Relaxed surfaces of CuCa7Ag24F48 (Cmm2)

Miller indices refer to the conventional cell with roughly a = 14.5 Å, b = 14.9 Å, c = 11.6 Å. A slab's termination, or an adsorbate's site, needn't be the most stable one. Unless it was free, the lattice is the bulk crystal's, which may come from another functional.

A (001) slab (24 Ag, 7 Ca, 1 Cu and 48 F atoms, net moment 3 μB), relaxed in r2SCAN with the first 28 atoms held:
80
Lattice="10.4317 0 0 -0.1989 10.4298 0 0 0 26.7562" pbc="T T F"
Ca 5.216 0 11.936
Ca 2.586 2.635 11.9
Ca -0.099 5.215 11.936
Ca 7.647 7.794 11.9
Ag 5.116 5.215 12.139
Ag 7.781 2.601 12.169
Ag 2.452 7.829 12.169
Ag 0 0 12.384
F 3.876 1.34 13.202
F 1.266 3.901 13.202
F 8.967 6.529 13.202
F 6.357 9.09 13.202
F 6.609 1.413 13.475
F 8.946 3.795 13.475
F 4.003 4.08 13.477
F 6.23 6.35 13.477
F 1.287 6.635 13.475
F 3.624 9.017 13.475
F 1.08 1.101 13.781
F 9.152 9.329 13.781
Ag 2.935 0.256 15.034
Ag 5.085 2.511 14.974
Ag 0.2 2.939 15.034
Ag 2.413 5.132 14.974
Ag 7.819 5.298 14.974
Ag 10.033 7.491 15.034
Ag 5.148 7.919 14.974
Ag 7.298 10.174 15.034
F 6.542 3.816 7.872
F 3.691 6.614 7.872
F 1.893 1.93 8.33
F 8.339 8.5 8.33
F 9.138 1.269 8.623
F 1.095 9.16 8.623
Ag 5.3 2.71 9.142
Ag 7.625 5.079 9.142
Ag 2.608 5.351 9.142
Ag 4.933 7.72 9.142
Ag 2.655 0.152 9.247
Ag 0.101 2.657 9.247
Ag 10.132 7.773 9.247
Ag 7.578 10.278 9.247
F 4.053 1.409 10.445
F 1.331 4.079 10.445
F 8.901 6.351 10.445
F 6.18 9.021 10.445
F 6.876 1.271 10.701
F 9.093 3.531 10.701
F 1.14 6.899 10.701
F 3.357 9.159 10.701
F 4.021 4.099 10.758
F 6.212 6.331 10.758
F 1.125 1.147 11.047
F 9.108 9.283 11.047
F 3.763 3.835 16.213
F 6.47 6.595 16.213
F 6.286 1.041 16.473
F 9.115 1.292 16.462
F 9.312 4.125 16.473
F 0.921 6.305 16.473
F 1.118 9.138 16.462
F 3.946 9.389 16.473
Cu 0 0 16.613
F 6.561 3.798 16.7
F 3.672 6.632 16.7
F 1.329 1.354 16.773
F 8.904 9.075 16.773
Ca 5.116 5.215 17.61
Ca 7.862 2.521 17.861
Ca 2.371 7.909 17.861
Ag 5.216 0 17.976
Ag 2.602 2.652 17.977
Ag -0.099 5.215 17.976
Ag 7.631 7.778 17.977
F 3.897 3.972 18.953
F 6.336 6.458 18.953
F 6.621 1.101 19.069
F 9.259 3.789 19.069
F 0.974 6.641 19.069
F 3.612 9.329 19.069
